Relaxed structures: R-3m CdCl2(0001) on F-43m AlAs(111)A

4 cells of CdCl2(0001) on 4 of AlAs(111)A, with [11-20] along [10-1]; the film is strained by +4.3% and +4.3% in the plane and −4.4% along its normal. The learned potential PET-MAD placed the film on the substrate, for up to three pairs of terminations. DFT then relaxed up to 6 Å on each side of the interface, with the rest of the substrate held and the rest of the film rigid, and the same atoms of each slab alone.

The interface (28 Al, 28 As, 16 Cd and 32 Cl atoms), relaxed in r2SCAN+rVV10:
104
Lattice="8.0146 0 0 4.0073 6.9409 0 0 0 56" pbc="T T F"
Al 8.012 4.636 6.529
As 4.006 2.316 7.294
As 8.014 2.434 7.527
As 6.104 5.73 7.53
As 9.919 5.732 7.528
Al 8.009 0.007 8.03
Al 4.006 0.179 8.416
Al 2.153 3.388 8.412
Al 5.858 3.384 8.413
As 0 0 10.608
As 4.008 0.005 10.841
As 2.009 3.467 10.838
As 6.006 3.466 10.839
Al 2.004 1.157 11.588
Al 6.011 1.157 11.588
Al 4.007 4.627 11.588
Al 8.015 4.627 11.588
As 2.004 1.157 14.042
As 6.011 1.157 14.042
As 4.007 4.627 14.042
As 8.015 4.627 14.042
Al 4.007 2.314 14.86
Al 8.015 2.314 14.86
Al 6.011 5.784 14.86
Al 10.018 5.784 14.86
As 4.007 2.314 17.314
As 8.015 2.314 17.314
As 6.011 5.784 17.314
As 10.018 5.784 17.314
Al 0 0 18.132
Al 4.007 0 18.132
Al 2.004 3.47 18.132
Al 6.011 3.47 18.132
As 0 0 20.586
As 4.007 0 20.586
As 2.004 3.47 20.586
As 6.011 3.47 20.586
Al 2.004 1.157 21.404
Al 6.011 1.157 21.404
Al 4.007 4.627 21.404
Al 8.015 4.627 21.404
As 1.996 1.15 23.851
As 6.024 1.153 23.851
As 4.013 4.636 23.851
As 8.022 4.629 23.862
Al 4.01 2.312 24.621
Al 8.019 2.308 24.72
Al 6.01 5.786 24.72
Al 10.034 5.79 24.723
As 4.006 2.308 27.123
As 8.017 2.058 27.184
As 5.795 5.906 27.185
As 10.277 5.929 27.187
Al 6.157 3.55 27.282
Al 9.878 3.567 27.294
Al 8.032 6.763 27.291
Cl 6.03 3.472 30.219
Cl 10.013 3.473 30.215
Cl 4.016 6.937 30.247
Cl 8.022 6.921 30.214
Cd 1.987 1.137 31.555
Cd 6.042 1.137 31.554
Cd 4.015 4.65 31.554
Cd 8.021 4.622 31.606
Cl 4.012 2.307 32.857
Cl 8.021 2.32 32.919
Cl 6.029 5.772 32.921
Cl 10.014 5.771 32.919
Cl 2.007 1.149 35.754
Cl 6.015 1.149 35.754
Cl 4.011 4.619 35.754
Cl 8.018 4.619 35.754
Cd 4.011 2.305 37.108
Cd 8.018 2.305 37.108
Cd 6.015 5.776 37.108
Cd 10.022 5.776 37.108
Cl 2.007 3.462 38.461
Cl 6.014 3.462 38.461
Cl 4.011 6.932 38.461
Cl 8.018 6.932 38.461
Cl 4.011 2.305 41.29
Cl 8.018 2.305 41.29
Cl 6.015 5.776 41.29
Cl 10.022 5.776 41.29
Cd 2.007 3.462 42.644
Cd 6.015 3.462 42.644
Cd 4.011 6.933 42.644
Cd 8.018 6.933 42.644
Cl 2.007 1.148 43.998
Cl 6.014 1.148 43.998
Cl 4.011 4.619 43.998
Cl 8.018 4.619 43.998
Cl 2.005 3.463 46.894
Cl 6.012 3.463 46.894
Cl 4.009 6.933 46.894
Cl 8.016 6.933 46.894
Cd 2.006 1.149 48.243
Cd 6.013 1.149 48.243
Cd 4.009 4.62 48.243
Cd 8.017 4.62 48.243
Cl 4.008 2.304 49.601
Cl 8.015 2.304 49.601
Cl 6.011 5.775 49.601
Cl 10.018 5.775 49.601

The strained slab of R-3m CdCl2(0001) alone (16 Cd and 32 Cl atoms), relaxed in r2SCAN+rVV10:
48
Lattice="8.0146 0 0 4.0073 6.9409 0 0 0 33.6" pbc="T T F"
Cl 2.007 3.458 7.076
Cl 6.015 3.458 7.076
Cl 4.011 6.928 7.076
Cl 8.018 6.928 7.076
Cd 2.009 1.145 8.433
Cd 6.016 1.145 8.433
Cd 4.012 4.616 8.433
Cd 8.02 4.616 8.433
Cl 4.013 2.3 9.783
Cl 8.02 2.3 9.783
Cl 6.016 5.771 9.783
Cl 10.024 5.771 9.783
Cl 2.012 1.143 12.676
Cl 6.02 1.143 12.676
Cl 4.016 4.614 12.676
Cl 8.023 4.614 12.676
Cd 4.016 2.3 14.03
Cd 8.023 2.3 14.03
Cd 6.02 5.771 14.03
Cd 10.027 5.771 14.03
Cl 2.012 3.457 15.384
Cl 6.019 3.457 15.384
Cl 4.015 6.927 15.384
Cl 8.023 6.927 15.384
Cl 4.016 2.3 18.213
Cl 8.023 2.3 18.213
Cl 6.02 5.771 18.213
Cl 10.027 5.771 18.213
Cd 2.012 3.457 19.567
Cd 6.019 3.457 19.567
Cd 4.016 6.928 19.567
Cd 8.023 6.928 19.567
Cl 2.012 1.143 20.921
Cl 6.019 1.143 20.921
Cl 4.015 4.614 20.921
Cl 8.023 4.614 20.921
Cl 2.01 3.458 23.817
Cl 6.017 3.458 23.817
Cl 4.013 6.928 23.817
Cl 8.021 6.928 23.817
Cd 2.01 1.144 25.166
Cd 6.018 1.144 25.166
Cd 4.014 4.615 25.166
Cd 8.021 4.615 25.166
Cl 4.012 2.299 26.524
Cl 8.02 2.299 26.524
Cl 6.016 5.77 26.524
Cl 10.023 5.77 26.524

The interface (28 Al, 28 As, 16 Cd and 32 Cl atoms), relaxed in r2SCAN+rVV10:
104
Lattice="8.0146 0 0 4.0073 6.9409 0 0 0 56" pbc="T T F"
As 4.052 2.343 6.612
As 7.966 2.342 6.613
As 6.01 5.733 6.612
Al 0.438 0.255 7.69
Al 3.571 0.254 7.69
Al 2.001 2.975 7.687
Al 6.008 3.475 7.662
As 6.01 3.473 10.123
As 10.016 3.497 10.093
As 8.032 6.933 10.096
As 12.004 6.933 10.096
Al 2.002 1.162 10.918
Al 6.01 1.178 10.911
Al 4.021 4.622 10.912
Al 7.997 4.621 10.912
As 2.004 1.157 13.375
As 6.011 1.157 13.375
As 4.007 4.627 13.375
As 8.015 4.627 13.375
Al 4.007 2.314 14.193
Al 8.015 2.314 14.193
Al 6.011 5.784 14.193
Al 10.018 5.784 14.193
As 4.007 2.314 16.647
As 8.015 2.314 16.647
As 6.011 5.784 16.647
As 10.018 5.784 16.647
Al 0 0 17.465
Al 4.007 0 17.465
Al 2.004 3.47 17.465
Al 6.011 3.47 17.465
As 0 0 19.919
As 4.007 0 19.919
As 2.004 3.47 19.919
As 6.011 3.47 19.919
Al 2.004 1.157 20.737
Al 6.011 1.157 20.737
Al 4.007 4.627 20.737
Al 8.015 4.627 20.737
As 2.004 1.157 23.191
As 6.011 1.157 23.191
As 4.007 4.627 23.191
As 8.015 4.627 23.191
Al 4.006 2.315 24.014
Al 8.006 2.307 23.964
Al 10.028 5.784 23.976
Al 6.014 5.797 24.07
As 7.933 2.298 26.384
As 10.069 5.768 26.407
As 3.998 2.337 26.471
As 6.055 5.864 26.58
Al 9.936 3.444 27.132
Al 4.147 0.035 27.305
Al 7.989 0.042 27.342
Al 5.999 3.514 27.272
Cl 9.506 3.344 29.259
Cl 4.811 0.157 29.387
Cl 5.948 3.474 29.431
As 7.694 0.077 29.854
Cl 5.941 6.756 30.294
Cd 3.189 4.666 30.884
Cd 7.574 2.018 31.673
Cd 3.818 2.654 32.416
Cl 8.065 4.428 32.38
Cd 6.113 5.894 32.812
Cl 5.688 1.139 33.136
Cl 1.65 1.38 33.384
Cl 4.212 5.012 33.991
Cl 4.191 2.675 36.474
Cl 8.198 2.675 36.474
Cl 6.195 6.145 36.474
Cl 10.202 6.145 36.474
Cd 2.187 1.518 37.828
Cd 6.195 1.518 37.828
Cd 4.191 4.988 37.828
Cd 8.198 4.988 37.828
Cl 4.191 0.361 39.182
Cl 8.198 0.361 39.182
Cl 6.194 3.832 39.182
Cl 10.201 3.832 39.182
Cl 2.187 1.518 42.011
Cl 6.195 1.518 42.011
Cl 4.191 4.988 42.011
Cl 8.198 4.988 42.011
Cd 4.191 0.361 43.365
Cd 8.198 0.361 43.365
Cd 6.195 3.832 43.365
Cd 10.202 3.832 43.365
Cl 4.191 2.675 44.718
Cl 8.198 2.675 44.718
Cl 6.194 6.146 44.718
Cl 10.201 6.146 44.718
Cl 4.189 0.36 47.614
Cl 8.196 0.36 47.614
Cl 6.192 3.831 47.614
Cl 10.2 3.831 47.614
Cd 4.189 2.674 48.964
Cd 8.197 2.674 48.964
Cd 6.193 6.144 48.964
Cd 10.2 6.144 48.964
Cl 2.184 1.519 50.322
Cl 6.191 1.519 50.322
Cl 4.188 4.989 50.322
Cl 8.195 4.989 50.322
